Relaxed structures from a DFT study of W on Zr's site in free-standing monolayer 1T-ZrS2

They can include metastable forms and reference structures, such as a clean host or a free molecule. Learned potentials proposed many of the starting structures, and made any amorphous part.

A slab (S72WZr35, charge -1, net moment 1 μB), relaxed in r2SCAN+rVV10:
108
Lattice="22.0701 0 0 -11.035 19.1132 0 0 0 19" pbc="T T F"
S 1.75 1.012 8.045
S 20.321 1.011 8.043
S 0.001 4.219 8.05
S 7.382 17.004 8.046
S 11.036 17.093 8.043
S 5.486 1.051 8.059
S 9.187 1.058 8.061
S 12.882 1.058 8.061
S 16.583 1.051 8.057
S 3.653 4.226 8.06
S 7.346 4.242 8.057
S 11.035 4.245 8.061
S 14.723 4.242 8.055
S 18.418 4.226 8.058
S -1.83 7.419 8.062
S 1.831 7.419 8.062
S 5.51 7.427 8.061
S 9.193 7.434 8.061
S 12.876 7.434 8.06
S 16.56 7.428 8.06
S -3.677 10.619 8.058
S 0 10.614 8.06
S 3.678 10.619 8.058
S 7.358 10.627 8.059
S 11.035 10.63 8.056
S 14.713 10.628 8.06
S -5.525 13.819 8.062
S -1.843 13.807 8.06
S 1.843 13.807 8.059
S 5.525 13.818 8.059
S 9.202 13.836 8.056
S 12.868 13.838 8.058
S -7.382 17.004 8.05
S -3.695 16.989 8.062
S 0 16.989 8.058
S 3.694 16.99 8.06
Zr 3.58 0 9.5
Zr 7.318 0.001 9.499
Zr 11.035 0 9.497
Zr 14.752 0.001 9.498
Zr 18.487 0.001 9.497
Zr -1.791 3.102 9.499
Zr 1.792 3.105 9.502
Zr 5.484 3.166 9.481
Zr 9.185 3.178 9.495
Zr 12.884 3.178 9.494
Zr 16.584 3.169 9.478
Zr -3.659 6.338 9.497
Zr 0 6.334 9.516
Zr 3.661 6.34 9.499
Zr 7.345 6.366 9.495
Zr 11.036 6.371 9.496
Zr 14.726 6.367 9.494
Zr -1.841 9.544 9.501
Zr 1.84 9.544 9.5
Zr -5.518 9.557 9.496
Zr 5.518 9.557 9.497
Zr 9.195 9.57 9.494
Zr 12.876 9.571 9.493
Zr -3.691 12.748 9.5
Zr -0.001 12.743 9.498
Zr 3.69 12.747 9.499
Zr -7.376 12.777 9.498
Zr 7.377 12.775 9.495
Zr 11.035 12.781 9.479
Zr -5.551 15.948 9.516
Zr -1.851 15.936 9.501
Zr 1.848 15.936 9.499
Zr 5.547 15.946 9.512
Zr -9.246 16.011 9.501
Zr 9.24 16.01 9.498
W -11.033 19.11 9.499
S 3.654 2.109 10.95
S 7.341 2.125 10.934
S 11.035 2.125 10.936
S 14.73 2.125 10.933
S 18.416 2.109 10.946
S -1.834 5.277 10.937
S 1.833 5.278 10.939
S 5.51 5.296 10.935
S 9.192 5.307 10.934
S 12.878 5.307 10.934
S 16.56 5.295 10.933
S -3.678 8.486 10.934
S 0 8.484 10.939
S 3.678 8.487 10.934
S 7.358 8.495 10.936
S 11.035 8.5 10.934
S 14.713 8.495 10.935
S -5.525 11.685 10.934
S -1.841 11.68 10.934
S 1.842 11.68 10.933
S 5.525 11.686 10.932
S 9.204 11.694 10.932
S 12.865 11.693 10.933
S -7.381 14.886 10.939
S -3.688 14.871 10.939
S 0 14.868 10.934
S 3.689 14.872 10.937
S 7.381 14.887 10.935
S 11.034 14.894 10.948
S -5.548 18.062 10.939
S -1.847 18.055 10.934
S 1.847 18.055 10.933
S 5.548 18.062 10.936
S 0 2.02 10.953
S -9.284 18.102 10.957
S 9.285 18.102 10.952

A slab (S72WZr35, charge -1, net moment 3 μB), relaxed in HSE06:
108
Lattice="22.0655 0 0 -11.0328 19.1093 0 0 0 19" pbc="T T F"
S 1.772 1.022 8.042
S 20.295 1.022 8.042
S 11.033 17.063 8.041
S 5.49 1.051 8.068
S 9.186 1.058 8.069
S 12.878 1.058 8.068
S 16.576 1.051 8.066
S 0 4.221 8.06
S 3.655 4.229 8.066
S 7.348 4.242 8.061
S 11.032 4.244 8.065
S 14.718 4.242 8.06
S 18.411 4.229 8.065
S -1.83 7.421 8.069
S 1.83 7.421 8.069
S 5.509 7.428 8.067
S 9.192 7.433 8.065
S 12.873 7.433 8.064
S 16.556 7.428 8.066
S -3.676 10.618 8.066
S 0 10.613 8.068
S 3.676 10.618 8.066
S 7.355 10.626 8.067
S 11.033 10.626 8.06
S 14.71 10.626 8.067
S -5.522 13.816 8.07
S -1.843 13.804 8.069
S 1.842 13.804 8.068
S 5.522 13.816 8.069
S 9.198 13.831 8.067
S 12.868 13.831 8.067
S -7.377 17 8.063
S -3.692 16.985 8.071
S 0 16.985 8.067
S 3.692 16.985 8.07
S 7.378 16.999 8.061
Zr 3.572 0 9.502
Zr 7.315 0.001 9.5
Zr 11.032 0.001 9.498
Zr 14.75 0.001 9.498
Zr 18.491 0.001 9.498
Zr -1.787 3.094 9.498
Zr 1.786 3.096 9.498
Zr 5.486 3.168 9.478
Zr 9.184 3.178 9.493
Zr 12.88 3.178 9.492
Zr 16.578 3.169 9.476
Zr -3.658 6.336 9.496
Zr 0 6.336 9.517
Zr 3.658 6.336 9.496
Zr 7.344 6.366 9.492
Zr 11.033 6.371 9.495
Zr 14.721 6.367 9.491
Zr -1.841 9.543 9.501
Zr 1.84 9.543 9.501
Zr -5.517 9.556 9.495
Zr 5.517 9.556 9.496
Zr 9.192 9.567 9.491
Zr 12.873 9.568 9.491
Zr -3.689 12.745 9.502
Zr 0 12.74 9.497
Zr 3.689 12.744 9.501
Zr -7.375 12.776 9.498
Zr 7.376 12.775 9.497
Zr 11.032 12.775 9.477
Zr -5.547 15.943 9.52
Zr -1.849 15.933 9.503
Zr 1.847 15.933 9.501
Zr 5.545 15.942 9.518
Zr -9.248 16.016 9.5
Zr 9.245 16.017 9.501
W -11.031 19.106 9.499
S 3.656 2.113 10.937
S 7.341 2.126 10.926
S 11.033 2.126 10.928
S 14.725 2.126 10.924
S 18.409 2.112 10.935
S -1.835 5.281 10.928
S 1.835 5.281 10.928
S 5.511 5.296 10.924
S 9.191 5.307 10.925
S 12.875 5.307 10.924
S 16.554 5.296 10.924
S -3.678 8.485 10.925
S 0 8.485 10.932
S 3.678 8.485 10.925
S 7.356 8.493 10.926
S 11.033 8.498 10.924
S 14.709 8.493 10.926
S -5.523 11.682 10.926
S -1.841 11.677 10.928
S 1.84 11.677 10.928
S 5.523 11.682 10.926
S 9.202 11.69 10.924
S 12.862 11.689 10.924
S -7.377 14.88 10.93
S -3.684 14.867 10.934
S 0 14.865 10.928
S 3.685 14.867 10.933
S 7.377 14.881 10.929
S 11.033 14.888 10.937
S -5.542 18.059 10.932
S -1.845 18.052 10.928
S 1.846 18.052 10.927
S 5.542 18.059 10.929
S 0.001 2.046 10.954
S -9.261 18.086 10.959
S 9.26 18.087 10.957

A slab (S72WZr35, charge -2, net moment 2 μB), relaxed in r2SCAN+rVV10:
108
Lattice="22.0701 0 0 -11.035 19.1132 0 0 0 19" pbc="T T F"
S 1.757 1.01 8.033
S 5.488 1.045 8.05
S 20.313 1.011 8.037
S -0.001 4.22 8.04
S 3.651 4.227 8.049
S 7.349 4.242 8.038
S 14.726 4.24 8.045
S 11.037 10.628 8.049
S -7.379 16.998 8.044
S 11.036 17.08 8.04
S 16.585 1.045 8.06
S 9.19 1.052 8.054
S 12.887 1.052 8.059
S 11.038 4.243 8.051
S 18.419 4.226 8.057
S -1.83 7.42 8.063
S 1.83 7.421 8.061
S 5.51 7.429 8.057
S 9.196 7.435 8.054
S 12.879 7.434 8.055
S 16.564 7.427 8.059
S -3.675 10.618 8.057
S 0.001 10.614 8.068
S 3.678 10.62 8.059
S 7.357 10.629 8.064
S 14.715 10.626 8.062
S -5.523 13.815 8.066
S -1.84 13.802 8.067
S 1.844 13.804 8.071
S 5.526 13.817 8.073
S 9.2 13.833 8.063
S 12.871 13.832 8.06
S -3.693 16.983 8.063
S 0.003 16.983 8.057
S 3.697 16.985 8.071
S 7.38 17 8.051
W 0 0.001 9.501
Zr 7.316 -0.002 9.493
Zr 18.498 -0.001 9.504
Zr -1.786 3.095 9.499
Zr 1.788 3.095 9.494
Zr 5.484 3.162 9.466
Zr 9.187 3.176 9.484
Zr 12.887 3.175 9.488
Zr 16.589 3.164 9.478
Zr -3.657 6.336 9.499
Zr 0.002 6.328 9.517
Zr 3.661 6.334 9.493
Zr 7.345 6.363 9.488
Zr 11.037 6.37 9.488
Zr 14.727 6.364 9.491
Zr -1.838 9.541 9.508
Zr 1.842 9.54 9.508
Zr -5.517 9.556 9.5
Zr 5.519 9.556 9.5
Zr 9.196 9.568 9.494
Zr 12.877 9.57 9.495
Zr -3.69 12.746 9.507
Zr 0.001 12.74 9.51
Zr 3.692 12.745 9.513
Zr -7.376 12.777 9.503
Zr 7.379 12.776 9.508
Zr 11.036 12.78 9.482
Zr -5.55 15.947 9.522
Zr -1.85 15.933 9.506
Zr 1.852 15.933 9.511
Zr 5.554 15.946 9.531
Zr -9.247 16.013 9.503
Zr 9.25 16.016 9.504
Zr -7.462 19.11 9.498
Zr 0 19.111 9.497
Zr 3.72 19.11 9.503
S 3.659 2.11 10.949
S 7.342 2.124 10.925
S 11.035 2.125 10.937
S 14.73 2.126 10.934
S -1.833 5.275 10.941
S 1.838 5.274 10.937
S 5.513 5.291 10.927
S 9.194 5.303 10.927
S 12.878 5.305 10.931
S 16.561 5.293 10.934
S -3.677 8.481 10.939
S 3.68 8.478 10.937
S 7.36 8.488 10.942
S 11.037 8.493 10.933
S 14.714 8.49 10.943
S -5.524 11.681 10.941
S -1.84 11.675 10.945
S 1.842 11.675 10.947
S 5.528 11.679 10.944
S 9.208 11.688 10.94
S 12.868 11.688 10.938
S -7.379 14.882 10.944
S 0 14.866 10.945
S 7.386 14.883 10.95
S -5.544 18.063 10.939
S -1.847 18.056 10.936
S 1.848 18.056 10.94
S 5.55 18.064 10.948
S 0.004 2.029 10.961
S 18.417 2.111 10.957
S 0.001 8.479 10.953
S -3.685 14.869 10.953
S 3.688 14.869 10.96
S 11.038 14.889 10.961
S -9.275 18.097 10.965
S 9.282 18.097 10.967

A slab (S72WZr35, charge -2, net moment 4 μB), relaxed in r2SCAN+rVV10:
108
Lattice="22.0701 0 0 -11.035 19.1132 0 0 0 19" pbc="T T F"
S 1.762 1.017 8.041
S 20.31 1.013 8.046
S 5.513 7.427 8.047
S -3.68 10.617 8.048
S 0 10.612 8.046
S 3.674 10.618 8.049
S -1.843 13.808 8.047
S 1.841 13.805 8.038
S 11.032 17.078 8.039
S 5.49 1.047 8.054
S 9.189 1.06 8.05
S 12.881 1.058 8.055
S 16.578 1.051 8.055
S -0.001 4.221 8.055
S 3.653 4.23 8.053
S 7.351 4.243 8.052
S 11.036 4.243 8.057
S 14.719 4.244 8.054
S 18.418 4.228 8.058
S -1.831 7.419 8.052
S 1.828 7.418 8.057
S 9.194 7.434 8.056
S 12.876 7.432 8.051
S 16.558 7.427 8.058
S 7.358 10.625 8.05
S 11.036 10.625 8.051
S 14.711 10.625 8.057
S -5.525 13.817 8.051
S 5.523 13.82 8.056
S 9.198 13.831 8.052
S 12.872 13.836 8.055
S -7.379 17.002 8.053
S -3.695 16.988 8.056
S -0.002 16.987 8.051
S 3.694 16.988 8.057
S 7.376 17.001 8.055
Zr 3.582 0 9.5
Zr 7.328 0.003 9.496
Zr 11.035 0 9.495
Zr 14.741 -0.001 9.5
Zr 18.481 0.001 9.501
Zr -1.789 3.102 9.504
Zr 1.795 3.107 9.501
Zr 5.492 3.171 9.47
Zr 9.188 3.181 9.497
Zr 12.879 3.179 9.499
Zr 16.574 3.173 9.474
Zr -3.662 6.343 9.495
Zr 0.003 6.342 9.518
Zr 3.667 6.347 9.495
Zr 7.349 6.367 9.495
Zr 11.034 6.371 9.497
Zr 14.719 6.369 9.5
Zr -1.839 9.549 9.491
Zr 1.843 9.546 9.489
Zr -5.518 9.557 9.493
Zr 5.519 9.557 9.492
Zr 9.193 9.565 9.495
Zr 12.874 9.564 9.497
Zr -3.685 12.745 9.488
Zr 0.001 12.741 9.487
Zr 3.688 12.744 9.489
Zr -7.372 12.771 9.496
Zr 7.371 12.767 9.495
Zr 11.032 12.77 9.47
Zr -5.542 15.946 9.516
Zr -1.846 15.934 9.491
Zr 1.846 15.932 9.491
Zr 5.538 15.94 9.517
Zr 9.236 16.008 9.502
Zr 12.822 16.008 9.498
W -11.029 19.105 9.501
S 3.663 2.113 10.942
S 7.342 2.127 10.934
S 11.038 2.126 10.938
S 14.728 2.128 10.935
S 18.41 2.113 10.944
S -1.837 5.281 10.938
S 1.837 5.284 10.941
S 5.516 5.295 10.931
S 9.195 5.309 10.948
S 12.878 5.306 10.939
S 16.558 5.296 10.94
S -3.677 8.488 10.932
S 0.001 8.489 10.936
S 3.679 8.49 10.936
S 7.361 8.495 10.935
S 11.034 8.498 10.939
S 14.715 8.495 10.939
S -5.521 11.684 10.93
S -1.839 11.68 10.936
S 1.842 11.678 10.928
S 5.521 11.685 10.938
S 9.207 11.691 10.931
S 12.866 11.69 10.937
S -7.38 14.882 10.936
S -3.682 14.867 10.935
S 0.001 14.867 10.93
S 3.685 14.868 10.936
S 7.379 14.88 10.941
S 11.037 14.886 10.942
S -5.541 18.061 10.94
S -1.843 18.053 10.935
S 1.846 18.051 10.94
S 5.542 18.062 10.941
S 0.006 2.035 10.957
S -9.269 18.093 10.962
S 9.271 18.093 10.959

A slab (S72WZr35, charge -2, net moment 2 μB), relaxed in r2SCAN+rVV10:
108
Lattice="22.0701 0 0 -11.035 19.1132 0 0 0 19" pbc="T T F"
S 1.757 1.015 8.036
S 20.313 1.014 8.035
S 0 4.221 8.043
S 7.346 4.242 8.044
S 14.723 4.241 8.044
S 11.034 10.63 8.046
S -7.379 17.003 8.045
S 7.379 17.002 8.044
S 11.035 17.082 8.035
S 5.488 1.049 8.056
S 16.581 1.049 8.057
S 9.187 1.054 8.058
S 12.883 1.054 8.059
S 3.651 4.228 8.056
S 11.034 4.245 8.053
S 18.417 4.228 8.057
S -1.83 7.421 8.064
S 1.83 7.421 8.065
S 5.507 7.429 8.06
S 9.193 7.434 8.055
S 12.875 7.434 8.054
S 16.563 7.429 8.058
S -3.675 10.621 8.057
S 0 10.615 8.068
S 3.675 10.62 8.059
S 7.355 10.629 8.062
S 14.714 10.629 8.059
S -5.523 13.818 8.065
S -1.842 13.806 8.068
S 1.841 13.806 8.07
S 5.522 13.818 8.067
S 9.199 13.835 8.058
S 12.869 13.836 8.057
S -3.693 16.986 8.066
S 0 16.985 8.059
S 3.692 16.987 8.067
Zr 3.573 -0.001 9.5
Zr 7.315 -0.001 9.498
Zr 11.034 -0.001 9.499
Zr 14.754 0 9.501
Zr 18.495 0.001 9.499
Zr -1.785 3.096 9.499
Zr 1.79 3.098 9.499
Zr 5.485 3.164 9.476
Zr 9.185 3.177 9.488
Zr 12.885 3.177 9.488
Zr 16.587 3.166 9.476
Zr -3.658 6.334 9.498
Zr -0.001 6.331 9.52
Zr 3.658 6.336 9.499
Zr 7.344 6.365 9.491
Zr 11.035 6.371 9.492
Zr 14.725 6.366 9.489
Zr -1.841 9.543 9.509
Zr 1.84 9.542 9.509
Zr -5.518 9.557 9.498
Zr 5.518 9.557 9.501
Zr 9.194 9.57 9.493
Zr 12.876 9.571 9.49
Zr -3.691 12.748 9.51
Zr 0 12.742 9.509
Zr 3.69 12.747 9.511
Zr -7.377 12.78 9.499
Zr 7.377 12.778 9.501
Zr 11.035 12.782 9.479
Zr -5.553 15.949 9.522
Zr -1.852 15.935 9.511
Zr 1.849 15.935 9.512
Zr 5.549 15.947 9.522
Zr 9.244 16.017 9.499
Zr 12.819 16.016 9.5
W -11.035 19.111 9.499
S 7.342 2.125 10.932
S 11.035 2.127 10.94
S 14.728 2.126 10.933
S -1.835 5.277 10.941
S 1.836 5.277 10.941
S 5.512 5.295 10.934
S 9.193 5.306 10.931
S 12.878 5.307 10.931
S 16.558 5.295 10.932
S -3.68 8.483 10.938
S 3.679 8.483 10.94
S 7.359 8.493 10.944
S 11.035 8.497 10.932
S 14.711 8.492 10.941
S -5.528 11.684 10.94
S -1.841 11.678 10.945
S 1.841 11.678 10.946
S 5.527 11.684 10.942
S 9.205 11.692 10.936
S 12.865 11.691 10.934
S -7.382 14.884 10.942
S 0 14.868 10.947
S 7.383 14.885 10.943
S -5.547 18.063 10.942
S -1.848 18.058 10.94
S 1.847 18.058 10.941
S 5.547 18.064 10.943
S 0 2.028 10.96
S 3.656 2.111 10.954
S 18.414 2.11 10.954
S 0 8.483 10.954
S -3.688 14.871 10.955
S 3.689 14.871 10.956
S 11.035 14.892 10.956
S -9.277 18.098 10.965
S 9.277 18.097 10.962

A slab (S72WZr35, charge -2), relaxed in r2SCAN+rVV10:
108
Lattice="22.0701 0 0 -11.035 19.1132 0 0 0 19" pbc="T T F"
S 10.97 17.064 7.882
S 12.884 1.046 8.05
S 16.574 1.046 8.016
S 20.38 0.958 8.04
S 11.037 4.24 8.04
S 14.728 4.24 8.029
S 18.444 4.217 8.044
S 9.193 7.432 8.044
S 12.882 7.433 8.034
S 7.352 10.62 8.045
S 11.035 10.626 8.027
S 5.517 13.804 8.048
S 9.199 13.821 8.018
S 12.863 13.861 8.034
S 7.366 16.976 8.008
S 1.74 0.998 8.112
S 5.482 1.045 8.068
S 9.185 1.048 8.061
S 0.028 4.22 8.078
S 3.641 4.209 8.078
S 7.346 4.238 8.052
S -1.82 7.422 8.075
S 1.831 7.418 8.076
S 5.508 7.422 8.056
S 16.576 7.43 8.054
S -3.671 10.63 8.079
S -0.003 10.613 8.082
S 3.672 10.614 8.067
S 14.723 10.644 8.055
S -5.525 13.834 8.088
S -1.851 13.802 8.086
S 1.835 13.798 8.071
S -7.368 17.005 8.059
S -3.704 16.983 8.089
S -0.007 16.98 8.068
S 3.683 16.981 8.052
Zr 16.598 3.158 9.447
Zr 11.062 12.815 9.434
Zr 7.467 19.101 9.394
Zr -1.761 3.059 9.481
Zr 5.481 3.137 9.49
Zr 9.184 3.171 9.477
Zr 12.889 3.173 9.468
Zr -3.657 6.335 9.492
Zr 0 6.326 9.533
Zr 3.677 6.339 9.497
Zr 7.352 6.357 9.487
Zr 11.039 6.378 9.472
Zr 14.731 6.369 9.465
Zr -1.848 9.546 9.526
Zr 1.84 9.543 9.516
Zr -5.532 9.585 9.498
Zr 5.528 9.562 9.498
Zr 9.206 9.582 9.48
Zr 12.883 9.59 9.458
Zr -0.011 12.747 9.521
Zr 3.692 12.75 9.508
Zr -3.714 12.76 9.54
Zr 7.39 12.782 9.482
Zr -7.419 12.856 9.503
Zr -1.873 15.938 9.52
Zr 1.85 15.93 9.507
Zr 5.573 15.942 9.492
Zr 9.296 15.985 9.471
Zr 12.724 16.181 9.502
W -10.863 18.836 9.477
Zr -7.495 19.055 9.532
Zr -3.747 19.105 9.51
Zr -0.013 19.106 9.493
Zr 3.716 19.1 9.488
Zr 1.806 3.109 9.586
Zr -5.605 15.952 9.571
S 0.021 1.943 10.923
S 7.355 2.128 10.94
S 11.044 2.129 10.921
S 14.74 2.124 10.909
S 18.42 2.082 10.894
S -1.835 5.245 10.933
S 5.522 5.302 10.934
S 9.205 5.306 10.919
S 12.885 5.305 10.908
S 16.559 5.282 10.911
S -3.685 8.471 10.937
S 3.687 8.481 10.938
S 7.366 8.494 10.924
S 11.044 8.498 10.911
S 14.703 8.49 10.917
S -5.544 11.683 10.944
S 1.846 11.677 10.948
S 5.533 11.684 10.93
S 9.209 11.694 10.908
S 12.852 11.696 10.916
S 0.004 14.87 10.95
S 3.695 14.871 10.935
S 7.389 14.886 10.923
S 11.023 14.88 10.942
S -1.838 18.061 10.948
S 1.859 18.058 10.933
S 5.58 18.064 10.903
S 9.321 18.094 10.869
S 3.68 2.12 10.977
S 1.842 5.291 10.968
S 0.001 8.481 10.957
S -1.842 11.675 10.96
S -7.404 14.901 10.973
S -3.685 14.871 10.973
S -5.536 18.061 10.98
S -9.226 18.133 11.118

A slab (S72WZr35, charge -2, net moment 2 μB), relaxed in HSE06:
108
Lattice="22.0655 0 0 -11.0328 19.1093 0 0 0 19" pbc="T T F"
S 1.766 1.021 8.04
S 20.298 1.021 8.043
S 11.032 17.066 8.039
S 5.488 1.051 8.063
S 9.185 1.058 8.066
S 12.879 1.058 8.067
S 16.577 1.051 8.066
S -0.001 4.222 8.053
S 3.653 4.23 8.065
S 7.347 4.243 8.054
S 11.032 4.247 8.069
S 14.718 4.244 8.057
S 18.412 4.23 8.068
S -1.831 7.419 8.072
S 1.83 7.419 8.07
S 5.508 7.427 8.069
S 9.193 7.433 8.069
S 12.872 7.433 8.071
S 16.557 7.428 8.071
S -3.677 10.617 8.062
S -0.001 10.612 8.068
S 3.676 10.617 8.059
S 7.355 10.626 8.07
S 11.033 10.625 8.058
S 14.71 10.626 8.073
S -5.525 13.815 8.071
S -1.844 13.803 8.065
S 1.842 13.803 8.065
S 5.524 13.815 8.069
S 9.198 13.831 8.067
S 12.868 13.831 8.067
S -7.378 16.999 8.052
S -3.695 16.986 8.068
S -0.001 16.985 8.057
S 3.693 16.986 8.068
S 7.378 17 8.052
Zr 3.57 0 9.497
Zr 7.313 0.001 9.497
Zr 11.032 0 9.496
Zr 14.751 0.001 9.498
Zr 18.492 0.001 9.5
Zr -1.786 3.093 9.501
Zr 1.786 3.094 9.498
Zr 5.484 3.167 9.478
Zr 9.183 3.178 9.494
Zr 12.881 3.177 9.496
Zr 16.58 3.169 9.48
Zr -3.657 6.335 9.502
Zr 0 6.334 9.521
Zr 3.658 6.335 9.5
Zr 7.343 6.365 9.496
Zr 11.033 6.371 9.503
Zr 14.722 6.367 9.499
Zr -1.84 9.542 9.506
Zr 1.84 9.542 9.504
Zr -5.517 9.556 9.503
Zr 5.517 9.556 9.5
Zr 9.192 9.568 9.497
Zr 12.873 9.569 9.499
Zr -3.69 12.745 9.504
Zr 0 12.74 9.496
Zr 3.689 12.744 9.502
Zr -7.376 12.777 9.503
Zr 7.377 12.776 9.5
Zr 11.032 12.778 9.481
Zr -5.549 15.944 9.519
Zr -1.85 15.933 9.5
Zr 1.848 15.932 9.5
Zr 5.546 15.942 9.519
Zr -9.249 16.018 9.5
Zr 9.246 16.019 9.5
W -11.032 19.106 9.501
S 3.656 2.111 10.945
S 7.34 2.124 10.927
S 11.032 2.124 10.938
S 14.725 2.124 10.929
S 18.41 2.111 10.947
S -1.835 5.279 10.935
S 1.836 5.278 10.933
S 5.51 5.294 10.93
S 9.19 5.305 10.932
S 12.875 5.306 10.934
S 16.556 5.294 10.931
S -3.677 8.484 10.933
S 0.001 8.485 10.945
S 3.677 8.484 10.931
S 7.356 8.492 10.94
S 11.032 8.497 10.934
S 14.71 8.492 10.942
S -5.523 11.684 10.933
S -1.839 11.679 10.931
S 1.839 11.678 10.931
S 5.524 11.683 10.93
S 9.202 11.691 10.932
S 12.863 11.691 10.932
S -7.378 14.882 10.934
S -3.685 14.868 10.943
S 0 14.865 10.928
S 3.685 14.868 10.942
S 7.379 14.882 10.933
S 11.033 14.889 10.948
S -5.544 18.061 10.931
S -1.847 18.053 10.928
S 1.846 18.052 10.927
S 5.543 18.06 10.933
S 0.001 2.041 10.956
S -9.262 18.088 10.961
S 9.264 18.088 10.96

A slab (S72WZr35, charge +2), relaxed in HSE06:
108
Lattice="22.0655 0 0 -11.0328 19.1093 0 0 0 19" pbc="T T F"
S -1.843 7.406 8.043
S 1.849 7.407 8.047
S -3.689 10.606 8.026
S 0.004 10.605 8.013
S 3.694 10.607 8.037
S -5.539 13.807 8.032
S -1.844 13.807 8.006
S 1.851 13.806 8.013
S 5.542 13.807 8.046
S -3.692 17.008 8.033
S 0.003 17.005 8.028
S 3.698 17.006 8.044
S 1.738 1.007 8.1
S 5.434 1.033 8.118
S 16.635 1.031 8.126
S 20.334 1.002 8.104
S 9.182 1.069 8.057
S 12.887 1.068 8.06
S 0.004 4.194 8.144
S 3.608 4.193 8.126
S 7.328 4.233 8.086
S 11.033 4.241 8.071
S 14.738 4.232 8.084
S 18.459 4.192 8.123
S 5.514 7.418 8.066
S 9.188 7.434 8.073
S 12.877 7.434 8.069
S 16.554 7.417 8.058
S 7.365 10.624 8.065
S 11.032 10.646 8.083
S 14.701 10.624 8.053
S 9.208 13.89 8.124
S 12.858 13.89 8.115
S -7.402 17.016 8.133
S 7.405 17.016 8.146
S 11.031 17.111 8.098
W 0.007 0.002 9.158
Zr -1.84 9.567 9.449
Zr -3.668 12.733 9.441
Zr 0.002 12.741 9.424
Zr -5.475 15.902 9.436
Zr -1.826 15.922 9.443
Zr 1.83 15.923 9.45
Zr 7.381 0.02 9.48
Zr 11.035 0.002 9.492
Zr 14.688 0.021 9.488
Zr 5.505 3.179 9.524
Zr 9.194 3.194 9.508
Zr 12.875 3.194 9.508
Zr 16.563 3.178 9.525
Zr 0.001 6.417 9.452
Zr 3.709 6.383 9.493
Zr 7.364 6.365 9.513
Zr 11.034 6.37 9.49
Zr 14.705 6.365 9.506
Zr 18.36 6.382 9.487
Zr -5.516 9.554 9.49
Zr 1.843 9.567 9.455
Zr 5.519 9.555 9.502
Zr 9.204 9.553 9.51
Zr 12.865 9.553 9.504
Zr 3.672 12.734 9.455
Zr 7.362 12.71 9.489
Zr 14.707 12.708 9.477
Zr 11.033 12.755 9.52
Zr 5.479 15.903 9.452
Zr -1.816 3.267 9.67
Zr 1.817 3.268 9.677
Zr -9.111 15.902 9.662
Zr 9.115 15.904 9.674
Zr -7.294 19.05 9.666
Zr 7.299 19.051 9.676
S 0.002 1.899 10.866
S 7.351 2.11 10.935
S 11.033 2.116 10.925
S 14.716 2.114 10.938
S 5.505 5.308 10.941
S 9.196 5.307 10.935
S 12.873 5.31 10.933
S 16.563 5.312 10.937
S -3.664 8.497 10.905
S -0.001 8.501 10.893
S 3.664 8.495 10.914
S 7.351 8.497 10.93
S 11.037 8.494 10.933
S 14.719 8.499 10.922
S -5.506 11.691 10.899
S -1.833 11.684 10.873
S 1.831 11.683 10.88
S 5.51 11.69 10.912
S 9.191 11.689 10.938
S 12.884 11.69 10.931
S -3.672 14.861 10.88
S -0.002 14.857 10.874
S 3.671 14.861 10.893
S -1.845 18.035 10.902
S 1.843 18.037 10.906
S -9.387 18.161 10.86
S 9.396 18.163 10.862
S 3.658 2.108 10.992
S 18.413 2.115 10.994
S -1.817 5.345 10.982
S 1.817 5.345 10.988
S -7.309 14.865 10.971
S 7.316 14.865 10.983
S 11.04 14.89 10.989
S -5.494 18.009 10.974
S 5.498 18.013 10.984
